Relaxed crystal structures

Y11Ag4In9 (Cmmm), relaxed in r2SCAN:
{"group": "Cmmm", "cell": {"a": 14.693, "b": 22.105, "c": 3.74}, "sites": [["Y", "2a", 0, 0, 0], ["Y", "4g", 0.3001, 0, 0], ["Y", "4i", 0, 0.1613, 0], ["Y", "4i", 0, 0.3671, 0], ["Y", "8p", 0.2381, 0.1735, 0], ["Ag", "8q", 0.1512, 0.3998, 0.5], ["In", "2c", 0.5, 0, 0.5], ["In", "8q", 0.1062, 0.2624, 0.5], ["In", "8q", 0.1421, 0.0727, 0.5]]}

YAgIn2 (I4/mmm), relaxed in r2SCAN:
{"group": "I4/mmm", "cell": {"a": 4.681, "c": 16.792}, "sites": [["Y", "4e", 0, 0, 0.1298], ["Ag", "4d", 0, 0.5, 0.25], ["In", "4c", 0, 0.5, 0], ["In", "4e", 0, 0, 0.3541]]}

YAgIn2 (Cmcm), relaxed in r2SCAN:
{"group": "Cmcm", "cell": {"a": 4.637, "b": 11.031, "c": 7.259}, "sites": [["Y", "4c", 0, 0.0823, 0.25], ["Ag", "4c", 0, 0.7966, 0.25], ["In", "8f", 0, 0.3719, 0.0468]]}

SrAg2In5 (Immm), relaxed in r2SCAN:
{"group": "Immm", "cell": {"a": 4.454, "b": 8.168, "c": 11.06}, "sites": [["Sr", "2a", 0, 0, 0], ["Ag", "4j", 0.5, 0, 0.2438], ["In", "2d", 0.5, 0, 0.5], ["In", "8l", 0, 0.1912, 0.3548]]}

MgAg3In3 (R-3), relaxed in r2SCAN:
{"group": "R-3", "cell": {"a": 8.034, "c": 16.671}, "sites": [["Mg", "6c", 0, 0, 0.1683], ["Ag", "18f", 0.0012, 0.3221, 0.5455], ["In", "18f", -0.0011, 0.3347, 0.7128]]}

MgAg3In3 (R3m), relaxed in r2SCAN:
{"group": "R3m", "cell": {"a": 4.714, "c": 23.1}, "sites": [["In", "3a", 0, 0, 0], ["Ag", "3a", 0, 0, 0.1242], ["In", "3a", 0, 0, 0.2579], ["Ag", "3a", 0, 0, 0.3799], ["In", "3a", 0, 0, 0.5042], ["Mg", "3a", 0, 0, 0.7478], ["Ag", "3a", 0, 0, 0.8767]]}

NaAg2In5 (Immm), relaxed in r2SCAN:
{"group": "Immm", "cell": {"a": 4.39, "b": 8.238, "c": 11.022}, "sites": [["Na", "2a", 0, 0, 0], ["Ag", "4j", 0.5, 0, 0.2465], ["In", "2d", 0.5, 0, 0.5], ["In", "8l", 0, 0.1954, 0.3563]]}
